Relaxed point defects in SnGeI4 (P2/m)

Each is one defect in a periodic cell, named by the atoms that it adds and removes. Nearby atoms may have rearranged, and its site needn't be the most stable one. Unless it was free, the lattice is the bulk crystal's, which may come from another functional.

One Sn vacancy (Ge10I40Sn9), relaxed in r2SCAN:
59
Lattice="-7.6312 0 -7.2199 -7.5498 0 -21.6658 0 -21.9185 0" pbc="T T T"
I -10.134 -17.747 -23.495
I -10.171 -13.056 -23.47
I -10.162 -8.862 -23.467
I -10.128 -4.16 -23.495
I -10.107 -21.914 -23.354
Ge -11.269 -10.959 -21.837
Ge -11.133 -19.808 -21.736
Sn -7.548 -17.728 -21.661
Sn -7.557 -13.184 -21.657
Sn -7.551 -8.738 -21.658
Sn -7.547 -4.184 -21.659
Ge -11.128 -2.1 -21.737
Ge -11.427 -15.377 -21.509
Ge -11.415 -6.538 -21.494
I -9.043 -19.805 -19.91
I -8.966 -15.38 -19.852
I -8.979 -10.96 -19.876
I -9.036 -2.106 -19.912
I -8.972 -6.535 -19.846
I -6.453 -19.938 -16.272
I -6.226 -15.416 -16.28
I -6.243 -10.954 -16.278
I -6.235 -6.502 -16.281
I -6.454 -1.977 -16.267
I -10.237 -17.412 -16.2
I -10.273 -13.262 -16.175
I -10.268 -8.652 -16.172
I -10.237 -4.503 -16.196
I -10.002 0.001 -16.124
Sn -7.59 -21.915 -14.437
Sn -7.589 -17.491 -14.435
Sn -7.594 -13.169 -14.433
Sn -7.588 -8.745 -14.436
Sn -7.59 -4.429 -14.437
I -5.17 -21.915 -12.751
I -4.939 -17.41 -12.678
I -4.913 -13.26 -12.71
I -4.908 -8.654 -12.707
I -4.939 -4.505 -12.677
I -8.727 -19.935 -12.602
I -8.941 -15.407 -12.595
I -8.919 -10.961 -12.598
I -8.942 -6.505 -12.593
I -8.724 -1.976 -12.605
I -6.137 -19.809 -8.965
I -6.207 -15.385 -9.03
I -6.194 -10.952 -8.999
I -6.208 -6.534 -9.025
I -6.141 -2.11 -8.962
Ge -3.765 -15.376 -7.389
Ge -3.761 -6.544 -7.382
Ge -4.049 -19.811 -7.137
Ge -3.927 -10.96 -7.051
Ge -4.049 -2.104 -7.134
I -5.072 0.002 -5.52
I -5.048 -17.756 -5.379
I -5.018 -13.054 -5.413
I -5.011 -8.861 -5.411
I -5.048 -4.157 -5.374
